Relaxed structures from a DFT study of the bcc W(110) / CsCl-type RuSi(110) junction

They can include metastable forms and reference structures, such as a clean host or a free molecule. Learned potentials proposed many of the starting structures, and made any amorphous part.

The stack (30 Ru, 30 Si and 55 W atoms), relaxed in r2SCAN under constraints:
115
Lattice="5.1509 0 0 0 14.5689 0 0 0 33" pbc="T T F"
W 1.405 0.662 6.5
W 4.214 1.987 6.5
W 1.873 3.311 6.5
W 4.683 4.636 6.5
W 2.341 5.96 6.5
W 0 7.284 6.5
W 2.81 8.609 6.5
W 0.468 9.933 6.5
W 3.278 11.258 6.5
W 0.937 12.582 6.5
W 3.746 13.907 6.5
W 0 0 8.777
W 2.81 1.324 8.777
W 0.468 2.649 8.777
W 3.278 3.973 8.777
W 0.937 5.298 8.777
W 3.746 6.622 8.777
W 1.405 7.947 8.777
W 4.214 9.271 8.777
W 1.873 10.596 8.777
W 4.683 11.92 8.777
W 2.341 13.245 8.777
W 1.395 0.665 11.054
W 4.208 1.991 11.053
W 1.873 3.311 11.059
W 4.689 4.632 11.053
W 2.352 5.958 11.054
W 0.01 7.285 11.052
W 2.816 8.61 11.058
W 0.472 9.933 11.056
W 3.274 11.258 11.056
W 0.93 12.582 11.058
W 3.737 13.907 11.052
W 5.113 0.005 13.313
W 2.793 1.324 13.317
W 0.467 2.649 13.335
W 3.279 3.974 13.336
W 0.954 5.298 13.316
W 3.785 6.618 13.313
W 1.445 7.944 13.314
W 4.228 9.268 13.326
W 1.874 10.596 13.323
W 4.67 11.923 13.326
W 2.301 13.247 13.314
W 1.343 0.693 15.629
W 4.158 1.971 15.589
W 1.874 3.311 15.596
W 4.74 4.652 15.588
W 2.404 5.93 15.629
W 0.108 7.334 15.564
W 2.883 8.553 15.61
W 0.55 9.973 15.601
W 3.198 11.219 15.601
W 0.864 12.639 15.61
W 3.639 13.858 15.564
Si 0.273 2.205 17.808
Si 3.474 4.415 17.806
Ru 4.289 6.87 17.916
Si 1.767 7.056 17.857
Si 5.062 9.218 17.867
Si 3.833 11.973 17.869
Si 1.979 14.135 17.856
Ru 4.608 14.321 17.917
Ru 2.715 2.067 17.958
Ru 1.031 4.554 17.958
Ru 2.628 9.437 18.012
Ru 1.117 11.754 18.012
Si 3.653 0.891 19.915
Si 1.873 3.311 19.921
Ru 4.448 3.311 19.912
Si 0.092 5.731 19.915
Ru 0.931 8.134 19.906
Si 3.527 8.144 19.901
Ru 4.448 10.595 19.941
Si 0.219 13.047 19.901
Ru 2.814 13.057 19.906
Ru 1.065 0.898 19.979
Ru 2.68 5.724 19.979
Si 1.872 10.595 19.996
Si 0.164 2.101 21.942
Si 3.582 4.522 21.942
Si 1.844 6.936 21.945
Si 0.132 9.371 21.945
Ru 2.708 9.365 21.937
Ru 1.037 11.827 21.937
Si 3.614 11.82 21.945
Si 1.901 14.255 21.946
Ru 2.755 2.113 21.963
Ru 0.991 4.51 21.963
Ru 4.433 6.954 21.956
Ru 4.464 14.237 21.956
Ru 1.015 0.883 23.956
Si 3.59 0.883 23.956
Si 1.873 3.311 23.956
Ru 4.448 3.311 23.956
Si 0.156 5.739 23.956
Ru 2.732 5.739 23.956
Ru 1.015 8.168 23.956
Si 3.59 8.168 23.956
Si 1.873 10.596 23.956
Ru 4.448 10.596 23.956
Si 0.156 13.024 23.956
Ru 2.732 13.024 23.956
Si 0.156 2.097 25.977
Ru 2.732 2.097 25.977
Ru 1.015 4.525 25.977
Si 3.59 4.525 25.977
Si 1.873 6.953 25.977
Ru 4.448 6.953 25.977
Si 0.156 9.382 25.977
Ru 2.732 9.382 25.977
Ru 1.015 11.81 25.977
Si 3.59 11.81 25.977
Si 1.873 14.238 25.977
Ru 4.448 14.238 25.977

The stack (30 Ru, 30 Si and 55 W atoms), relaxed in r2SCAN under constraints:
115
Lattice="5.1509 0 0 0 14.5689 0 0 0 33" pbc="T T F"
W 1.405 0.662 6.5
W 4.214 1.987 6.5
W 1.873 3.311 6.5
W 4.683 4.636 6.5
W 2.341 5.96 6.5
W 0 7.284 6.5
W 2.81 8.609 6.5
W 0.468 9.933 6.5
W 3.278 11.258 6.5
W 0.937 12.582 6.5
W 3.746 13.907 6.5
W 0 0 8.777
W 2.81 1.324 8.777
W 0.468 2.649 8.777
W 3.278 3.973 8.777
W 0.937 5.298 8.777
W 3.746 6.622 8.777
W 1.405 7.947 8.777
W 4.214 9.271 8.777
W 1.873 10.596 8.777
W 4.683 11.92 8.777
W 2.341 13.245 8.777
W 1.403 0.66 11.05
W 4.205 1.988 11.052
W 1.86 3.311 11.058
W 4.666 4.64 11.055
W 2.331 5.961 11.056
W 5.148 7.285 11.061
W 2.813 8.603 11.056
W 0.474 9.93 11.055
W 3.285 11.256 11.053
W 0.943 12.58 11.058
W 3.75 13.904 11.058
W 5.149 0.001 13.314
W 2.799 1.326 13.324
W 0.438 2.651 13.314
W 3.243 3.97 13.329
W 0.91 5.299 13.317
W 3.733 6.621 13.343
W 1.393 7.951 13.334
W 4.218 9.269 13.326
W 1.904 10.589 13.318
W 4.718 11.913 13.318
W 2.353 13.239 13.33
W 1.341 0.625 15.568
W 4.141 2.018 15.609
W 1.762 3.265 15.582
W 4.613 4.658 15.638
W 2.252 5.934 15.572
W 5.124 7.285 15.599
W 2.834 8.619 15.612
W 0.511 9.909 15.636
W 3.371 11.308 15.571
W 1 12.528 15.605
W 3.841 13.926 15.612
Ru 2.694 1.18 17.688
Si 0.022 1.176 17.793
Si 3.507 6.312 17.753
Si 5.021 11.101 17.839
Si 0.192 3.797 17.892
Ru 2.662 4.009 17.879
Si 1.553 8.518 17.855
Ru 2.37 10.905 17.926
Si 3.189 13.239 17.9
Ru 0.781 6.194 17.975
Ru 4.258 8.619 17.973
Ru 0.762 13.499 18.049
Si 3.458 2.442 19.748
Ru 0.905 2.434 19.752
Si 1.736 4.92 19.937
Ru 2.567 7.294 19.942
Si 3.338 9.737 19.932
Si 1.636 12.142 19.943
Ru 4.202 12.118 19.897
Ru 4.348 4.847 20.002
Si 5.098 7.324 19.95
Ru 0.798 9.715 20.004
Si 5.057 14.563 20.023
Ru 2.507 14.516 20.082
Ru 4.304 1.265 21.918
Si 0.026 3.625 21.916
Ru 2.545 3.627 21.93
Si 1.694 1.251 21.951
Ru 0.856 6.089 21.977
Si 3.423 6.078 21.953
Si 1.682 8.495 21.956
Ru 4.252 8.491 21.98
Ru 2.548 10.928 21.967
Si 5.095 10.923 21.965
Ru 0.778 13.313 21.988
Si 3.384 13.333 21.984
Ru 0.828 2.426 23.966
Si 3.403 2.426 23.966
Si 1.686 4.854 23.966
Ru 4.262 4.854 23.966
Ru 2.545 7.282 23.966
Si 5.12 7.282 23.966
Ru 0.828 9.711 23.966
Si 3.403 9.711 23.966
Si 1.686 12.139 23.966
Ru 4.262 12.139 23.966
Ru 2.545 14.567 23.966
Si 5.12 14.567 23.966
Si 1.686 1.212 25.988
Ru 4.262 1.212 25.988
Ru 2.545 3.64 25.988
Si 5.12 3.64 25.988
Ru 0.828 6.068 25.988
Si 3.403 6.068 25.988
Si 1.686 8.497 25.988
Ru 4.262 8.497 25.988
Ru 2.545 10.925 25.988
Si 5.12 10.925 25.988
Ru 0.828 13.353 25.988
Si 3.403 13.353 25.988

The stack (30 Ru, 30 Si and 55 W atoms), relaxed in r2SCAN under constraints:
115
Lattice="5.1509 0 0 0 14.5689 0 0 0 33" pbc="T T F"
W 1.405 0.662 6.5
W 4.214 1.987 6.5
W 1.873 3.311 6.5
W 4.683 4.636 6.5
W 2.341 5.96 6.5
W 0 7.284 6.5
W 2.81 8.609 6.5
W 0.468 9.933 6.5
W 3.278 11.258 6.5
W 0.937 12.582 6.5
W 3.746 13.907 6.5
W 0 0 8.777
W 2.81 1.324 8.777
W 0.468 2.649 8.777
W 3.278 3.973 8.777
W 0.937 5.298 8.777
W 3.746 6.622 8.777
W 1.405 7.947 8.777
W 4.214 9.271 8.777
W 1.873 10.596 8.777
W 4.683 11.92 8.777
W 2.341 13.245 8.777
W 2.812 8.598 11.044
W 0.468 9.931 11.038
W 3.279 11.26 11.038
W 0.934 12.594 11.044
W 1.403 0.671 11.066
W 4.214 1.988 11.063
W 1.873 3.311 11.068
W 4.683 4.634 11.063
W 2.343 5.951 11.067
W 0.002 7.276 11.058
W 3.744 13.915 11.057
W 0.005 0.009 13.346
W 2.8 1.329 13.349
W 0.459 2.653 13.344
W 3.288 3.97 13.344
W 0.946 5.294 13.349
W 3.742 6.614 13.346
W 1.398 7.939 13.306
W 4.206 9.265 13.293
W 1.873 10.596 13.27
W 4.692 11.926 13.292
W 2.349 13.252 13.306
W 0.451 9.961 15.509
W 3.296 11.231 15.508
W 1.384 0.68 15.627
W 4.185 1.96 15.627
W 4.713 4.662 15.627
W 2.364 5.942 15.627
W 0.046 7.33 15.625
W 2.742 8.59 15.582
W 1.005 12.602 15.581
W 3.701 13.862 15.623
W 1.873 3.311 15.659
Ru 3.86 9.363 17.724
Ru 5.034 11.834 17.721
Si 1.241 9.309 17.773
Si 2.498 11.87 17.772
Si 2.696 1.974 17.87
Si 1.051 4.641 17.872
Si 4.3 6.789 17.874
Si 4.595 14.398 17.874
Ru 0.245 2.171 17.972
Ru 3.501 4.445 17.971
Ru 1.902 7.008 18.07
Ru 1.843 14.174 18.069
Ru 1.872 10.59 19.758
Ru 3.621 0.897 19.931
Ru 0.124 5.719 19.932
Si 4.448 10.594 19.893
Si 1.016 0.9 19.979
Ru 1.873 3.308 20.041
Si 4.448 3.308 19.951
Si 2.731 5.715 19.979
Si 0.923 8.142 20.001
Si 2.823 13.042 20
Ru 3.558 8.124 20.111
Ru 0.187 13.06 20.112
Ru 0.141 2.088 22.004
Si 2.737 2.093 21.994
Si 1.008 4.524 21.994
Ru 3.604 4.529 22.004
Ru 1.829 6.918 22.02
Si 4.44 6.928 22.011
Ru 0.182 9.421 21.965
Si 2.704 9.401 21.972
Si 1.042 11.784 21.973
Ru 3.562 11.764 21.965
Ru 1.917 14.268 22.02
Si 4.456 14.258 22.011
Si 1.014 0.88 24.006
Ru 3.59 0.88 24.006
Ru 1.873 3.308 24.006
Si 4.448 3.308 24.006
Ru 0.156 5.737 24.006
Si 2.731 5.737 24.006
Si 1.014 8.165 24.006
Ru 3.59 8.165 24.006
Ru 1.873 10.593 24.006
Si 4.448 10.593 24.006
Ru 0.156 13.021 24.006
Si 2.731 13.021 24.006
Ru 0.156 2.094 26.028
Si 2.731 2.094 26.028
Si 1.014 4.523 26.028
Ru 3.59 4.523 26.028
Ru 1.873 6.951 26.028
Si 4.448 6.951 26.028
Ru 0.156 9.379 26.028
Si 2.731 9.379 26.028
Si 1.014 11.807 26.028
Ru 3.59 11.807 26.028
Ru 1.873 14.235 26.028
Si 4.448 14.235 26.028

The stack (30 Ru, 30 Si and 55 W atoms), relaxed in r2SCAN under constraints:
115
Lattice="5.1509 0 0 0 14.5689 0 0 0 33" pbc="T T F"
W 1.405 0.662 6.5
W 4.214 1.987 6.5
W 1.873 3.311 6.5
W 4.683 4.636 6.5
W 2.341 5.96 6.5
W 0 7.284 6.5
W 2.81 8.609 6.5
W 0.468 9.933 6.5
W 3.278 11.258 6.5
W 0.937 12.582 6.5
W 3.746 13.907 6.5
W 0 0 8.777
W 2.81 1.324 8.777
W 0.468 2.649 8.777
W 3.278 3.973 8.777
W 0.937 5.298 8.777
W 3.746 6.622 8.777
W 1.405 7.947 8.777
W 4.214 9.271 8.777
W 1.873 10.596 8.777
W 4.683 11.92 8.777
W 2.341 13.245 8.777
W 2.342 5.959 11.05
W 1.412 0.66 11.055
W 4.223 1.986 11.052
W 1.881 3.31 11.058
W 4.689 4.634 11.058
W 5.143 7.287 11.052
W 2.798 8.61 11.058
W 0.453 9.939 11.054
W 3.27 11.26 11.056
W 0.935 12.584 11.06
W 3.751 13.902 11.055
W 0.006 0.001 13.326
W 2.843 1.32 13.316
W 0.507 2.643 13.318
W 3.292 3.969 13.329
W 0.938 5.301 13.313
W 3.738 6.625 13.323
W 1.379 7.95 13.313
W 4.184 9.269 13.328
W 1.849 10.598 13.315
W 4.673 11.921 13.342
W 2.333 13.251 13.332
W 1.454 0.64 15.635
W 4.312 2.039 15.569
W 1.943 3.261 15.604
W 4.783 4.659 15.612
W 2.284 5.926 15.566
W 5.084 7.318 15.604
W 2.705 8.567 15.584
W 0.405 9.957 15.638
W 3.193 11.234 15.567
W 0.915 12.586 15.596
W 3.775 13.917 15.614
Ru 3.642 6.495 17.687
Si 4.447 11.636 17.741
Si 0.811 1.853 17.832
Si 0.974 6.492 17.792
Ru 3.314 1.654 17.93
Si 4.138 3.99 17.908
Si 1.141 9.117 17.898
Ru 3.608 9.329 17.876
Si 2.496 13.84 17.864
Ru 1.709 4.244 18.048
Ru 1.725 11.511 17.974
Ru 0.053 13.937 17.973
Si 4.407 7.755 19.745
Ru 1.854 7.748 19.753
Si 4.286 0.483 19.933
Ru 0.001 2.862 19.899
Si 2.583 2.889 19.945
Si 2.685 10.235 19.939
Ru 3.516 12.606 19.941
Ru 1.748 0.458 20.007
Si 0.86 5.309 20.024
Ru 0.146 10.159 20.004
Si 0.893 12.639 19.951
Ru 3.456 5.262 20.084
Ru 0.103 6.58 21.919
Si 0.976 8.94 21.917
Ru 3.495 8.941 21.932
Si 0.893 1.669 21.968
Ru 3.499 1.674 21.969
Ru 1.728 4.059 21.99
Si 4.335 4.079 21.986
Si 2.644 6.566 21.954
Ru 1.806 11.403 21.978
Si 4.373 11.392 21.955
Ru 0.051 13.805 21.982
Si 2.633 13.809 21.957
Ru 1.779 0.457 23.968
Si 4.355 0.457 23.968
Ru 0.062 2.885 23.968
Si 2.638 2.885 23.968
Si 0.921 5.313 23.968
Ru 3.496 5.313 23.968
Ru 1.779 7.741 23.968
Si 4.355 7.741 23.968
Ru 0.062 10.169 23.968
Si 2.638 10.169 23.968
Si 0.921 12.597 23.968
Ru 3.496 12.597 23.968
Si 0.921 1.671 25.99
Ru 3.496 1.671 25.99
Ru 1.779 4.099 25.99
Si 4.355 4.099 25.99
Ru 0.062 6.527 25.99
Si 2.638 6.527 25.99
Si 0.921 8.955 25.99
Ru 3.496 8.955 25.99
Ru 1.779 11.383 25.99
Si 4.355 11.383 25.99
Ru 0.062 13.812 25.99
Si 2.638 13.812 25.99

One of the parted halves (55 W atoms), relaxed in r2SCAN with the first 22 atoms held:
55
Lattice="5.1509 0 0 0 14.5689 0 0 0 33" pbc="T T F"
W 1.405 0.662 6.5
W 4.214 1.987 6.5
W 1.873 3.311 6.5
W 4.683 4.636 6.5
W 2.341 5.96 6.5
W 0 7.284 6.5
W 2.81 8.609 6.5
W 0.468 9.933 6.5
W 3.278 11.258 6.5
W 0.937 12.582 6.5
W 3.746 13.907 6.5
W 0 0 8.777
W 2.81 1.324 8.777
W 0.468 2.649 8.777
W 3.278 3.973 8.777
W 0.937 5.298 8.777
W 3.746 6.622 8.777
W 1.405 7.947 8.777
W 4.214 9.271 8.777
W 1.873 10.596 8.777
W 4.683 11.92 8.777
W 2.341 13.245 8.777
W 1.404 0.662 11.053
W 4.214 1.987 11.053
W 1.873 3.311 11.053
W 4.682 4.635 11.053
W 2.341 5.96 11.053
W 0 7.284 11.053
W 2.809 8.609 11.053
W 0.468 9.933 11.053
W 3.278 11.258 11.053
W 0.936 12.582 11.053
W 3.746 13.907 11.053
W 0 0 13.33
W 2.809 1.324 13.33
W 0.468 2.649 13.33
W 3.277 3.973 13.33
W 0.936 5.298 13.33
W 3.746 6.622 13.33
W 1.404 7.947 13.331
W 4.214 9.271 13.331
W 1.873 10.596 13.33
W 4.682 11.92 13.33
W 2.341 13.245 13.33
W 1.404 0.662 15.54
W 4.214 1.987 15.54
W 1.872 3.311 15.54
W 4.682 4.635 15.54
W 2.34 5.96 15.54
W 5.15 7.284 15.54
W 2.809 8.608 15.54
W 0.468 9.933 15.54
W 3.277 11.257 15.54
W 0.936 12.582 15.54
W 3.745 13.906 15.54

One of the parted halves (30 Ru and 30 Si atoms), relaxed in r2SCAN with the first 24 atoms held:
60
Lattice="5.1509 0 0 0 14.5689 0 0 0 33" pbc="T T F"
Ru 1.015 0.883 23.956
Si 3.59 0.883 23.956
Si 1.873 3.311 23.956
Ru 4.448 3.311 23.956
Si 0.156 5.739 23.956
Ru 2.732 5.739 23.956
Ru 1.015 8.168 23.956
Si 3.59 8.168 23.956
Si 1.873 10.596 23.956
Ru 4.448 10.596 23.956
Si 0.156 13.024 23.956
Ru 2.732 13.024 23.956
Si 0.156 2.097 25.977
Ru 2.732 2.097 25.977
Ru 1.015 4.525 25.977
Si 3.59 4.525 25.977
Si 1.873 6.953 25.977
Ru 4.448 6.953 25.977
Si 0.156 9.382 25.977
Ru 2.732 9.382 25.977
Ru 1.015 11.81 25.977
Si 3.59 11.81 25.977
Si 1.873 14.238 25.977
Ru 4.448 14.238 25.977
Si 0.155 2.098 17.885
Si 3.589 4.526 17.886
Si 1.873 6.954 17.886
Si 0.157 9.382 17.885
Si 3.591 11.81 17.886
Si 1.873 14.239 17.886
Ru 2.731 2.098 17.987
Ru 1.015 4.527 17.987
Ru 4.448 6.954 17.987
Ru 2.733 9.382 17.988
Ru 1.016 11.81 17.987
Ru 4.449 14.239 17.987
Si 3.589 0.884 19.883
Si 1.872 3.312 19.883
Si 0.156 5.74 19.884
Si 3.591 8.168 19.884
Si 1.874 10.596 19.884
Si 0.157 13.025 19.883
Ru 1.015 0.884 19.976
Ru 4.448 3.312 19.977
Ru 2.731 5.74 19.977
Ru 1.015 8.169 19.977
Ru 4.45 10.597 19.977
Ru 2.732 13.025 19.977
Si 0.155 2.097 21.949
Si 3.59 4.526 21.949
Si 1.872 6.954 21.95
Si 0.156 9.382 21.95
Si 3.591 11.81 21.949
Si 1.872 14.238 21.949
Ru 2.731 2.097 21.954
Ru 1.014 4.526 21.954
Ru 4.448 6.954 21.954
Ru 2.732 9.382 21.954
Ru 1.015 11.81 21.954
Ru 4.449 14.239 21.954
